Relaxed structures: amorphous Ta0.7Sc0.3O1.6N0.4 on GaN

The learned potential PET-MAD made the insulator by melting and quenching. DFT then relaxed each cell, the stacks only partly.

A periodic stack with two interfaces, and hydrogen caps where the channel is cut (Ga120H18N136O64Sc11Ta25), relaxed in r2SCAN:
374
Lattice="9.5674 5.5237 0 -9.5674 5.5237 0 0 0 47.4077" pbc="T T T"
Ga 1.615 2.706 0.032
Ga -1.543 2.756 0.028
Ga 0.034 5.539 0.023
Ga -1.584 8.289 0.01
Ga -6.315 5.504 0.074
N -7.971 4.623 0.579
N -1.559 4.609 0.637
N 1.596 4.572 0.623
N 7.962 4.614 0.571
N -3.184 7.369 0.614
N 3.198 7.402 0.6
N 6.389 7.352 0.562
N 0.017 1.804 0.68
N -4.714 4.589 0.654
N 4.757 4.606 0.666
N -6.358 7.334 0.694
N 0.008 7.384 0.671
Ga 0.005 1.831 2.599
Ga -7.979 4.609 2.565
Ga -4.77 4.598 2.595
Ga -1.59 4.605 2.591
Ga 1.597 4.597 2.584
Ga 4.779 4.603 2.589
Ga 7.971 4.61 2.557
Ga -6.374 7.365 2.612
Ga -3.193 7.366 2.578
Ga 0.001 7.37 2.604
Ga 3.193 7.372 2.568
Ga 6.376 7.361 2.554
N 0 0 3.237
N -4.784 2.762 3.237
N -1.595 2.762 3.237
N 1.595 2.762 3.237
N 4.784 2.762 3.237
N -6.378 5.524 3.237
N -3.189 5.524 3.237
N 0 5.524 3.237
N 3.189 5.524 3.237
N 6.378 5.524 3.237
N -1.595 8.286 3.237
N 1.595 8.286 3.237
Ga 0 0 5.194
Ga -4.784 2.762 5.194
Ga -1.595 2.762 5.194
Ga 1.595 2.762 5.194
Ga 4.784 2.762 5.194
Ga -6.378 5.524 5.194
Ga -3.189 5.524 5.194
Ga 0 5.524 5.194
Ga 3.189 5.524 5.194
Ga 6.378 5.524 5.194
Ga -1.595 8.286 5.194
Ga 1.595 8.286 5.194
N -3.189 1.841 5.835
N 0 1.841 5.835
N 3.189 1.841 5.835
N -7.973 4.603 5.835
N -4.784 4.603 5.835
N -1.595 4.603 5.835
N 1.595 4.603 5.835
N 4.784 4.603 5.835
N 7.973 4.603 5.835
N -3.189 7.365 5.835
N 0 7.365 5.835
N 3.189 7.365 5.835
Ga -3.189 1.841 7.792
Ga 0 1.841 7.792
Ga 3.189 1.841 7.792
Ga -7.973 4.603 7.792
Ga -4.784 4.603 7.792
Ga -1.595 4.603 7.792
Ga 1.595 4.603 7.792
Ga 4.784 4.603 7.792
Ga 7.973 4.603 7.792
Ga -3.189 7.365 7.792
Ga 0 7.365 7.792
Ga 3.189 7.365 7.792
N 0 0 8.432
N -4.784 2.762 8.432
N -1.595 2.762 8.432
N 1.595 2.762 8.432
N 4.784 2.762 8.432
N -6.378 5.524 8.432
N -3.189 5.524 8.432
N 0 5.524 8.432
N 3.189 5.524 8.432
N 6.378 5.524 8.432
N -1.595 8.286 8.432
N 1.595 8.286 8.432
Ga 0 0 10.389
Ga -4.784 2.762 10.389
Ga -1.595 2.762 10.389
Ga 1.595 2.762 10.389
Ga 4.784 2.762 10.389
Ga -6.378 5.524 10.389
Ga -3.189 5.524 10.389
Ga 0 5.524 10.389
Ga 3.189 5.524 10.389
Ga 6.378 5.524 10.389
Ga -1.595 8.286 10.389
Ga 1.595 8.286 10.389
N -3.189 1.841 11.029
N 0 1.841 11.029
N 3.189 1.841 11.029
N -7.973 4.603 11.029
N -4.784 4.603 11.029
N -1.595 4.603 11.029
N 1.595 4.603 11.029
N 4.784 4.603 11.029
N 7.973 4.603 11.029
N -3.189 7.365 11.029
N 0 7.365 11.029
N 3.189 7.365 11.029
H -3.189 1.841 12.049
H 0 1.841 12.049
H 3.189 1.841 12.049
H -7.973 4.603 12.049
H -1.595 4.603 12.049
H 4.784 4.603 12.049
H -3.189 7.365 12.049
H 0 7.365 12.049
H 3.189 7.365 12.049
H -3.189 1.841 16.009
H 0 1.841 16.009
H 3.189 1.841 16.009
H -7.973 4.603 16.009
H -1.595 4.603 16.009
H 4.784 4.603 16.009
H -3.189 7.365 16.009
H 0 7.365 16.009
H 3.189 7.365 16.009
N -3.189 1.841 17.029
N 0 1.841 17.029
N 3.189 1.841 17.029
N -7.973 4.603 17.029
N -4.784 4.603 17.029
N -1.595 4.603 17.029
N 1.595 4.603 17.029
N 4.784 4.603 17.029
N 7.973 4.603 17.029
N -3.189 7.365 17.029
N 0 7.365 17.029
N 3.189 7.365 17.029
Ga 0 0 17.669
Ga -4.784 2.762 17.669
Ga -1.595 2.762 17.669
Ga 1.595 2.762 17.669
Ga 4.784 2.762 17.669
Ga -6.378 5.524 17.669
Ga -3.189 5.524 17.669
Ga 0 5.524 17.669
Ga 3.189 5.524 17.669
Ga 6.378 5.524 17.669
Ga -1.595 8.286 17.669
Ga 1.595 8.286 17.669
N 0 0 19.626
N -4.784 2.762 19.626
N -1.595 2.762 19.626
N 1.595 2.762 19.626
N 4.784 2.762 19.626
N -6.378 5.524 19.626
N -3.189 5.524 19.626
N 0 5.524 19.626
N 3.189 5.524 19.626
N 6.378 5.524 19.626
N -1.595 8.286 19.626
N 1.595 8.286 19.626
Ga -3.189 1.841 20.266
Ga 0 1.841 20.266
Ga 3.189 1.841 20.266
Ga -7.973 4.603 20.266
Ga -4.784 4.603 20.266
Ga -1.595 4.603 20.266
Ga 1.595 4.603 20.266
Ga 4.784 4.603 20.266
Ga 7.973 4.603 20.266
Ga -3.189 7.365 20.266
Ga 0 7.365 20.266
Ga 3.189 7.365 20.266
N -3.189 1.841 22.223
N 0 1.841 22.223
N 3.189 1.841 22.223
N -7.973 4.603 22.223
N -4.784 4.603 22.223
N -1.595 4.603 22.223
N 1.595 4.603 22.223
N 4.784 4.603 22.223
N 7.973 4.603 22.223
N -3.189 7.365 22.223
N 0 7.365 22.223
N 3.189 7.365 22.223
Ga 0 0 22.863
Ga -4.784 2.762 22.863
Ga -1.595 2.762 22.863
Ga 1.595 2.762 22.863
Ga 4.784 2.762 22.863
Ga -6.378 5.524 22.863
Ga -3.189 5.524 22.863
Ga 0 5.524 22.863
Ga 3.189 5.524 22.863
Ga 6.378 5.524 22.863
Ga -1.595 8.286 22.863
Ga 1.595 8.286 22.863
N 0 0 24.82
N -4.784 2.762 24.82
N -1.595 2.762 24.82
N 1.595 2.762 24.82
N 4.784 2.762 24.82
N -6.378 5.524 24.82
N -3.189 5.524 24.82
N 0 5.524 24.82
N 3.189 5.524 24.82
N 6.378 5.524 24.82
N -1.595 8.286 24.82
N 1.595 8.286 24.82
Ga 1.588 4.627 25.446
Ga -6.362 7.356 25.432
Ga -0.025 1.823 25.462
Ga -4.772 4.6 25.466
Ga -1.595 4.61 25.485
Ga 4.786 4.614 25.502
Ga 7.968 4.602 25.495
Ga -3.179 7.362 25.46
Ga -0.011 7.36 25.498
Ga 3.195 7.372 25.479
Ga 6.372 7.367 25.472
Ga 1.585 10.13 25.462
N 3.183 1.838 27.422
N -3.201 1.86 27.407
N -7.995 4.615 27.389
N -4.769 4.61 27.4
N -1.587 4.617 27.428
N 1.573 4.611 27.423
N 7.953 4.615 27.426
N -3.189 7.365 27.37
N 3.19 7.38 27.438
N -0.027 1.825 27.477
N 4.765 4.632 27.495
N -0.016 7.34 27.472
Ga 1.578 2.759 27.756
Ga -6.381 5.502 28.008
Ga -4.762 8.284 28.036
Ga 1.567 8.297 27.988
Ga -4.772 2.786 28.104
Ga -1.625 2.786 28.06
Ga -3.196 5.544 28.075
Ga 3.157 5.549 28.114
Ga 6.397 5.548 28.11
Ga -1.631 8.302 28.136
Ga -0.015 5.508 28.177
Ga -0.019 11.004 28.191
O -6.34 5.204 29.808
O -4.642 8.038 29.821
O -1.819 2.946 29.911
O 2.667 5.603 29.883
O 6.446 5.964 29.918
O 1.577 8.395 29.884
O -0.061 5.212 30.04
N -3.052 5.63 29.977
N -1.737 8.341 29.999
O -0.01 10.818 29.967
N -4.779 2.809 30.051
Ta 3.044 9.167 30.779
Ta -3.297 1.994 30.921
Ta -3.212 7.472 30.879
Ta -1.695 4.837 31.022
Sc -0.236 9.246 31.051
Ta 2.069 5.856 31.634
O 3.206 7.44 32.067
O -2.588 3.503 32.17
O -1.839 6.254 32.23
O -7.339 4.302 32.305
O 3.563 4.996 32.521
N 0.703 7.145 32.486
O -4.097 7.788 32.5
O 1.107 4.484 32.716
O 5.785 6.851 32.694
O -1.432 8.99 32.692
Sc 2.153 8.287 33.64
Ta -0.75 7.593 33.706
Ta 4.553 5.881 33.909
O -1.305 1.822 34.092
Sc -3.05 2.942 34.178
Sc -4.127 8.026 34.394
O -3.486 4.911 34.614
Ta 1.247 4.879 34.585
O 5.371 4.472 34.67
O 0.416 8.659 34.788
N -0.414 5.695 34.915
N 2.731 6.221 34.885
O -2.356 7.366 35.019
O 5.128 7.287 35.212
O 3.052 9.034 35.24
O -5.626 7.477 35.567
Ta -0.488 2.12 35.685
N 1.181 3.284 35.658
Ta -2.167 5.471 35.791
O 0.965 0.742 35.877
N -1.982 3.448 36.14
Sc 1.54 9.842 36.189
Ta 3.388 7.435 36.596
Ta 2.504 1.807 36.671
O -1.307 1.215 37.166
O -6.749 5.614 37.522
N 2.042 8.456 37.544
O -4.745 2.926 37.61
O -2.455 5.858 37.639
Ta -2.778 2.373 37.737
O 3.05 6.038 37.803
O 2.618 2.911 38.127
O 6.071 6.228 38.54
N 0.259 5.418 38.673
Sc -5.982 4.136 38.8
Sc 2.254 4.64 39.068
N -2.209 3.369 39.181
Ta -1.479 5.202 39.233
Sc 1.233 7.405 39.173
O -0.306 8.182 40.125
O 2.771 8.469 40.136
O -4.748 4.934 40.306
O 4.213 4.973 40.255
Ta 6.185 5.752 40.332
O -2.314 6.451 40.582
O 7.817 6.503 40.631
O 1.739 6.111 40.69
O -2.731 9.456 40.786
O 2.103 3.602 41.006
O -4.838 7.591 41.079
O -0.792 4.349 41.164
O 5.412 7.222 41.321
Sc -2.194 2.698 41.532
Ta -1.489 8.278 41.515
Ta 3.93 3.644 41.618
Ta -4.005 5.922 41.637
Sc 3.261 7.213 41.582
Ta 0.788 4.822 42.09
O -3.32 4.261 42.761
O 5.159 4.62 42.796
O -0.514 9.222 42.792
O 2.675 5.583 42.944
O -2.505 7.157 42.943
O -1.374 1.759 43.103
N 0.097 6.334 43.181
O 2.388 8.163 43.228
O 3.261 3.067 43.35
N -5.168 5.965 43.269
O 0.612 3.503 43.426
O -8.027 6.221 43.627
Sc 0.916 9.819 44.052
Ta -0.068 1.898 44.375
Ta 1.758 6.69 44.369
Ta -4.269 4.599 44.452
Ta -1.482 6.606 44.531
Ta -6.367 7.052 44.488
Ta 4.46 4.536 44.624
N -2.879 5.507 45.423
O 9.473 5.564 45.425
N 4.448 2.795 45.532
O -4.648 3.074 45.477
O 5.899 5.258 45.545
N 3.047 5.634 45.49
O -1.526 8.123 45.543
O 1.435 8.321 45.519
O -5.916 5.471 45.635
O 0.109 5.891 45.593
O 1.676 2.222 45.652
O -1.131 2.719 45.661
Ga -0.013 0.019 47.298
Ga -4.762 2.773 47.326
Ga 6.333 5.495 47.341
Ga 4.762 2.76 47.391
Ga -3.136 5.528 47.386
Ga 3.173 5.537 47.385
Ga 1.579 8.301 47.392

A periodic stack with two interfaces, and hydrogen caps where the channel is cut (Ga120H18N136O64Sc11Ta25), relaxed in r2SCAN:
374
Lattice="9.5674 5.5237 0 -9.5674 5.5237 0 0 0 46.0603" pbc="T T T"
Ga 1.603 8.306 0.021
Ga 0.012 0.008 0.074
Ga 1.619 2.745 0.071
Ga 6.376 5.54 0.277
N -4.777 4.624 0.536
N -0.014 1.853 0.642
N -1.599 4.602 0.593
N 1.554 4.613 0.607
N -6.34 7.372 0.647
N -3.173 7.392 0.638
N 0 7.385 0.619
N 3.207 7.367 0.649
N -3.18 1.861 0.67
N -7.97 4.615 0.671
N 4.764 4.631 0.656
N 7.971 4.61 0.657
Ga -4.781 4.61 2.54
Ga -0.006 1.848 2.595
Ga -3.189 1.861 2.622
Ga -7.965 4.6 2.602
Ga -1.591 4.609 2.552
Ga 1.581 4.613 2.566
Ga 4.765 4.599 2.616
Ga -6.368 7.363 2.587
Ga -3.186 7.368 2.572
Ga 0.002 7.362 2.564
Ga 3.193 7.364 2.58
Ga -1.585 10.114 2.626
N 0 0 3.237
N -4.784 2.762 3.237
N -1.595 2.762 3.237
N 1.595 2.762 3.237
N 4.784 2.762 3.237
N -6.378 5.524 3.237
N -3.189 5.524 3.237
N 0 5.524 3.237
N 3.189 5.524 3.237
N 6.378 5.524 3.237
N -1.595 8.286 3.237
N 1.595 8.286 3.237
Ga 0 0 5.194
Ga -4.784 2.762 5.194
Ga -1.595 2.762 5.194
Ga 1.595 2.762 5.194
Ga 4.784 2.762 5.194
Ga -6.378 5.524 5.194
Ga -3.189 5.524 5.194
Ga 0 5.524 5.194
Ga 3.189 5.524 5.194
Ga 6.378 5.524 5.194
Ga -1.595 8.286 5.194
Ga 1.595 8.286 5.194
N -3.189 1.841 5.835
N 0 1.841 5.835
N 3.189 1.841 5.835
N -7.973 4.603 5.835
N -4.784 4.603 5.835
N -1.595 4.603 5.835
N 1.595 4.603 5.835
N 4.784 4.603 5.835
N 7.973 4.603 5.835
N -3.189 7.365 5.835
N 0 7.365 5.835
N 3.189 7.365 5.835
Ga -3.189 1.841 7.792
Ga 0 1.841 7.792
Ga 3.189 1.841 7.792
Ga -7.973 4.603 7.792
Ga -4.784 4.603 7.792
Ga -1.595 4.603 7.792
Ga 1.595 4.603 7.792
Ga 4.784 4.603 7.792
Ga 7.973 4.603 7.792
Ga -3.189 7.365 7.792
Ga 0 7.365 7.792
Ga 3.189 7.365 7.792
N 0 0 8.432
N -4.784 2.762 8.432
N -1.595 2.762 8.432
N 1.595 2.762 8.432
N 4.784 2.762 8.432
N -6.378 5.524 8.432
N -3.189 5.524 8.432
N 0 5.524 8.432
N 3.189 5.524 8.432
N 6.378 5.524 8.432
N -1.595 8.286 8.432
N 1.595 8.286 8.432
Ga 0 0 10.389
Ga -4.784 2.762 10.389
Ga -1.595 2.762 10.389
Ga 1.595 2.762 10.389
Ga 4.784 2.762 10.389
Ga -6.378 5.524 10.389
Ga -3.189 5.524 10.389
Ga 0 5.524 10.389
Ga 3.189 5.524 10.389
Ga 6.378 5.524 10.389
Ga -1.595 8.286 10.389
Ga 1.595 8.286 10.389
N -3.189 1.841 11.029
N 0 1.841 11.029
N 3.189 1.841 11.029
N -7.973 4.603 11.029
N -4.784 4.603 11.029
N -1.595 4.603 11.029
N 1.595 4.603 11.029
N 4.784 4.603 11.029
N 7.973 4.603 11.029
N -3.189 7.365 11.029
N 0 7.365 11.029
N 3.189 7.365 11.029
H -3.189 1.841 12.049
H 0 1.841 12.049
H 3.189 1.841 12.049
H -7.973 4.603 12.049
H -1.595 4.603 12.049
H 4.784 4.603 12.049
H -3.189 7.365 12.049
H 0 7.365 12.049
H 3.189 7.365 12.049
H -3.189 1.841 16.009
H 0 1.841 16.009
H 3.189 1.841 16.009
H -7.973 4.603 16.009
H -1.595 4.603 16.009
H 4.784 4.603 16.009
H -3.189 7.365 16.009
H 0 7.365 16.009
H 3.189 7.365 16.009
N -3.189 1.841 17.029
N 0 1.841 17.029
N 3.189 1.841 17.029
N -7.973 4.603 17.029
N -4.784 4.603 17.029
N -1.595 4.603 17.029
N 1.595 4.603 17.029
N 4.784 4.603 17.029
N 7.973 4.603 17.029
N -3.189 7.365 17.029
N 0 7.365 17.029
N 3.189 7.365 17.029
Ga 0 0 17.669
Ga -4.784 2.762 17.669
Ga -1.595 2.762 17.669
Ga 1.595 2.762 17.669
Ga 4.784 2.762 17.669
Ga -6.378 5.524 17.669
Ga -3.189 5.524 17.669
Ga 0 5.524 17.669
Ga 3.189 5.524 17.669
Ga 6.378 5.524 17.669
Ga -1.595 8.286 17.669
Ga 1.595 8.286 17.669
N 0 0 19.626
N -4.784 2.762 19.626
N -1.595 2.762 19.626
N 1.595 2.762 19.626
N 4.784 2.762 19.626
N -6.378 5.524 19.626
N -3.189 5.524 19.626
N 0 5.524 19.626
N 3.189 5.524 19.626
N 6.378 5.524 19.626
N -1.595 8.286 19.626
N 1.595 8.286 19.626
Ga -3.189 1.841 20.266
Ga 0 1.841 20.266
Ga 3.189 1.841 20.266
Ga -7.973 4.603 20.266
Ga -4.784 4.603 20.266
Ga -1.595 4.603 20.266
Ga 1.595 4.603 20.266
Ga 4.784 4.603 20.266
Ga 7.973 4.603 20.266
Ga -3.189 7.365 20.266
Ga 0 7.365 20.266
Ga 3.189 7.365 20.266
N -3.189 1.841 22.223
N 0 1.841 22.223
N 3.189 1.841 22.223
N -7.973 4.603 22.223
N -4.784 4.603 22.223
N -1.595 4.603 22.223
N 1.595 4.603 22.223
N 4.784 4.603 22.223
N 7.973 4.603 22.223
N -3.189 7.365 22.223
N 0 7.365 22.223
N 3.189 7.365 22.223
Ga 0 0 22.863
Ga -4.784 2.762 22.863
Ga -1.595 2.762 22.863
Ga 1.595 2.762 22.863
Ga 4.784 2.762 22.863
Ga -6.378 5.524 22.863
Ga -3.189 5.524 22.863
Ga 0 5.524 22.863
Ga 3.189 5.524 22.863
Ga 6.378 5.524 22.863
Ga -1.595 8.286 22.863
Ga 1.595 8.286 22.863
N 0 0 24.82
N -4.784 2.762 24.82
N -1.595 2.762 24.82
N 1.595 2.762 24.82
N 4.784 2.762 24.82
N -6.378 5.524 24.82
N -3.189 5.524 24.82
N 0 5.524 24.82
N 3.189 5.524 24.82
N 6.378 5.524 24.82
N -1.595 8.286 24.82
N 1.595 8.286 24.82
Ga 1.589 4.618 25.441
Ga 6.375 7.365 25.444
Ga -0.017 1.831 25.461
Ga -4.775 4.595 25.503
Ga -1.602 4.606 25.47
Ga 4.792 4.602 25.48
Ga -6.354 7.363 25.467
Ga -3.189 7.367 25.495
Ga -0.008 7.366 25.454
Ga 3.188 7.372 25.476
Ga -1.588 10.118 25.477
Ga 1.596 10.122 25.483
N -7.945 4.586 27.429
N -1.609 4.6 27.402
N 1.578 4.607 27.426
N 4.802 4.624 27.428
N -0.025 7.339 27.377
N -3.2 7.372 27.445
N 3.171 7.364 27.429
N 6.383 7.36 27.35
N -1.555 10.094 27.418
N -0.005 1.837 27.456
N -4.77 4.575 27.479
N -6.34 7.386 27.466
Ga 1.604 2.755 27.823
Ga -1.638 2.763 28.043
Ga -0.039 5.52 28.047
Ga 3.199 5.534 28.023
Ga 6.429 5.538 28.008
Ga -6.368 5.508 28.074
Ga -3.185 5.53 28.117
Ga 4.797 8.23 28.096
Ga -1.586 8.259 28.068
Ga 1.561 8.263 28.055
Ga 0.036 11.021 28.142
Ga 4.833 2.812 28.209
O -1.922 2.917 29.845
O 3.055 5.239 29.84
O 6.854 5.727 29.786
O 1.206 7.897 29.808
O -9.407 5.434 29.922
O -0.235 5.527 29.906
O -6.288 5.674 29.886
O -3.016 5.718 29.943
O 4.935 7.755 29.855
O -1.525 8.182 29.995
N 5.115 3.059 30.074
Ta 0.041 7.107 31.041
Sc -1.25 10.242 30.992
Ta 6.232 7.109 31.073
N 2.628 2.59 31.21
Ta 3.864 4.299 31.156
Ta -1.76 4.4 31.206
Ta -3.192 7.456 31.188
Ta -6.458 6.263 31.607
O 5.043 5.759 31.867
O -3.069 3.294 32.048
N -0.19 3.704 31.98
N -1.64 6.276 32.122
O -4.676 6.552 32.106
O -6.808 4.302 32.16
O 7.606 6.159 32.202
O -2.806 8.938 32.237
O -0.007 8.929 32.173
O 1.44 6.899 32.321
Ta 1.379 3.088 32.731
N 2.761 4.598 32.856
O 1.548 1.075 33.081
Ta 1.655 8.743 33.096
Sc 6.689 5.01 33.728
O 2.798 7.609 34.324
Ta 2.102 5.62 34.401
Sc -1.643 5.971 34.434
O -6.147 7.315 34.462
O 5.457 3.644 34.622
O 1.079 3.763 34.565
O 1.646 9.896 34.674
N 0.281 6.382 34.823
O -4.87 3.941 34.986
O -1.411 10.072 34.993
O 6.506 6.532 35.056
O -1.778 4.143 35.175
Ta -7.683 6.354 35.178
O 0.076 1.283 35.398
Ta 4.057 3.18 35.643
Sc -3.317 2.822 35.74
N 3.241 5.016 35.86
Ta 3.171 8.943 35.926
Sc -0.197 3.326 36.203
Ta 8.056 5.803 36.371
O -1.878 6.827 36.364
O 2.166 2.238 36.575
O -6.747 5.259 36.641
Ta 0.109 6.709 36.809
N 1.784 7.681 36.831
O -1.738 2.186 36.972
O -4.712 7.714 37.049
O 4.431 7.902 36.966
O 0.519 4.983 37.211
O 6.603 4.999 37.527
Sc 3.213 6.356 37.519
O -0.311 10.723 37.683
Sc -6.393 6.843 38.112
Sc -2.967 6.793 38.096
O -0.612 7.138 38.778
O -2.488 4.981 38.901
O 4.56 5.765 39.097
Ta 6.211 4.692 39.301
O -4.824 6.317 39.35
O 1.524 1.084 39.396
O 3.225 3.029 39.359
O 2.076 6.397 39.372
O -3.23 8.361 39.356
N -0.03 3.482 39.549
Sc 0.13 10.739 39.614
O 1.134 9.033 39.768
O 7.689 5.313 40.183
Ta 1.548 2.771 40.345
Ta -1.546 4.267 40.303
Ta 0.503 7.445 40.311
Ta 3.397 5.75 40.674
Ta -4.792 7.543 40.797
O 4.907 4.097 41.086
O -0.814 5.722 41.329
O -2.566 3.06 41.437
O 2.266 4.401 41.439
O 2.002 7.005 41.727
N -6.474 7.12 41.741
O -0.652 8.31 41.69
O -3.343 7.01 41.805
O -9.029 5.34 41.891
N 4.586 6.663 41.887
O 0.6 2.564 42.072
Ta -3.143 1.952 42.937
Ta 1.721 1.07 42.974
Ta -0.956 9.996 42.979
Sc 4.986 4.605 43.114
N 6.95 5.533 43.126
Ta -1.583 6.697 43.111
Sc 1.21 4.342 43.219
Ta 3.163 7.243 43.354
N -0.154 5.67 44.002
N 3.069 5.482 44.102
N 4.898 7.949 44.12
N -1.404 8.43 44.102
O -1.901 2.564 44.193
O -6.779 5.702 44.219
O -2.876 5.923 44.201
O 1.592 2.648 44.291
O 4.972 3.135 44.262
O 1.939 8.333 44.272
O -0.01 10.998 44.289
Ga -0.04 5.568 45.913
Ga -4.768 2.759 45.992
Ga -1.598 2.767 46.014
Ga -6.404 5.542 46.007
Ga 3.153 5.521 46.029
Ga -3.164 5.569 45.991
Ga -4.759 8.296 46.012
Ga -1.595 8.302 45.994
